Relaxed structures from a DFT study of the aqueous cleavage of the Si-N bond of Si(NH2)3-NH2 (a cluster model of silicon nitride) by water (helped by ethylenediamine); 3 further explicit waters

They can include metastable forms and fragments. Learned potentials proposed many of the starting structures.

The reactants' complex (2 C, 24 H, 6 N, 4 O and 1 Si atoms, singlet), relaxed in B3LYP-D4 in a continuum of water:
37
pbc="F F F"
N 0.287 0.043 1.315
Si -1.209 0.904 1.222
N -2.322 -0.183 1.975
N -0.834 2.455 1.89
N -1.818 1.271 -0.355
O -2.343 -2.559 0.241
N -0.532 -1.761 -1.717
C 0.766 -2.423 -1.558
C 1.93 -1.802 -2.33
N 2.256 -0.453 -1.84
O 1.303 3.412 0.144
O 0.548 1.737 -1.987
O 1.095 0.024 4.04
H 0.266 -0.95 1.084
H 1.093 0.468 0.857
H -3.308 0.082 1.978
H -2.075 -0.56 2.89
H -1.555 3.176 1.85
H -0.407 2.468 2.817
H -2.447 0.6 -0.794
H -2.17 2.215 -0.517
H -1.71 -2.291 -0.488
H -2.357 -1.783 0.847
H -0.442 -0.76 -1.539
H -0.855 -1.847 -2.683
H 0.657 -3.473 -1.872
H 1.019 -2.443 -0.484
H 2.796 -2.488 -2.258
H 1.664 -1.727 -3.398
H 2.568 -0.505 -0.867
H 3.049 -0.079 -2.365
H 0.593 3.141 0.773
H 1.123 2.861 -0.653
H 1.11 0.908 -1.934
H -0.281 1.518 -1.499
H 0.83 0.039 3.082
H 1.71 0.766 4.133

The products' complex (2 C, 24 H, 6 N, 4 O and 1 Si atoms, singlet), relaxed in B3LYP-D4 in a continuum of water:
37
pbc="F F F"
N -1.84 0.073 2.926
Si -1.664 0.91 1.423
N -2.533 -0.002 0.274
N -2.282 2.523 1.245
N -0.589 0.105 -2.973
O 0.966 1.524 -1.175
N 1.533 -2.024 1.061
C 1.348 -1.946 -0.393
C 2.588 -1.556 -1.198
N 3.073 -0.207 -0.863
O -1.031 3.596 -1.114
O -0.878 -2.608 2.334
O -0.028 1.028 1.275
H -2.788 -0.028 3.29
H -1.224 0.356 3.689
H -2.433 -1.013 0.234
H -2.746 0.382 -0.644
H -1.887 3.229 1.867
H -3.297 2.63 1.238
H -0.76 0.575 -3.864
H -0.153 -0.793 -3.194
H -1.506 -0.107 -2.572
H 0.399 1.016 -1.83
H 2.291 -2.669 1.294
H 1.792 -1.113 1.446
H 1.003 -2.93 -0.749
H 0.535 -1.231 -0.593
H 3.371 -2.325 -1.049
H 2.324 -1.567 -2.269
H 3.865 0.037 -1.459
H 1.788 0.95 -1.068
H -0.243 3.021 -1.167
H -1.524 3.238 -0.334
H -0.003 -2.422 1.885
H -1.228 -1.715 2.564
H 0.327 1.247 0.369
H 3.432 -0.185 0.095

An intermediate (2 C, 24 H, 6 N, 4 O and 1 Si atoms, singlet), relaxed in B3LYP-D4 in a continuum of water:
37
pbc="F F F"
N -0.249 -1.183 -0.835
Si -0.574 0.081 -2.059
N -0.544 1.798 -1.568
N -0.82 -0.339 -3.743
N -2.399 -0.011 -1.626
O -2.97 0.805 0.854
N 2.439 -0.743 2.215
C 1.275 -1.566 2.564
C 0.025 -0.732 2.806
N -0.335 0.101 1.636
O 1.231 0.254 -2.327
O 2.836 0.723 -0.166
O 0.897 2.557 0.684
H 0.635 -1.682 -0.922
H -0.991 -1.866 -0.682
H -1.454 2.256 -1.537
H 0.076 2.37 -2.141
H -0.052 -0.541 -4.377
H -1.691 -0.751 -4.066
H -2.784 -0.952 -1.742
H -2.964 0.581 -2.24
H -3.74 0.298 1.146
H -2.767 0.469 -0.109
H 3.264 -1.34 2.131
H 2.647 -0.089 2.975
H 1.091 -2.271 1.737
H 1.439 -2.173 3.474
H -0.818 -1.404 3.018
H 0.157 -0.07 3.676
H -0.227 -0.428 0.705
H 0.232 0.963 1.551
H -1.332 0.398 1.642
H 1.612 -0.532 -2.742
H 2.6 0.148 0.61
H 2.221 0.488 -0.912
H 0.307 2.306 -0.089
H 1.726 2.077 0.459

An intermediate (2 C, 24 H, 6 N, 4 O and 1 Si atoms, singlet), relaxed in B3LYP-D4 in a continuum of water:
37
pbc="F F F"
N 0.477 2.808 -1.203
Si 0.547 1.546 0.033
N 1.58 0.447 -0.975
N 1.571 1.648 1.427
N -0.755 2.833 1.125
O -0.79 0.534 0.1
N -0.818 -2.078 -0.647
C 0.285 -2.954 -0.229
C 0.717 -2.722 1.214
N -0.379 -2.958 2.168
O -1.881 -0.597 2.375
O -1.575 2.132 -2.946
O 0.32 -0.023 -3.39
H 1.234 2.783 -1.886
H 0.354 3.775 -0.904
H 2.503 0.833 -1.183
H 0.798 0.126 -2.514
H -0.354 3.741 1.376
H 2.511 1.265 1.401
H -1.051 2.386 1.996
H -1.608 3.021 0.593
H 1.748 -0.466 -0.551
H -0.691 -0.403 -0.258
H -0.986 -2.188 -1.648
H -1.685 -2.359 -0.184
H 1.149 -2.751 -0.881
H 0.031 -4.025 -0.359
H 1.588 -3.376 1.41
H 1.06 -1.682 1.338
H -0.01 -2.97 3.121
H -0.786 -3.885 2.016
H -1.423 -1.479 2.292
H -1.52 -0.085 1.615
H -0.402 0.636 -3.363
H -0.885 2.412 -2.27
H -2.314 1.796 -2.417
H 1.443 2.282 2.209
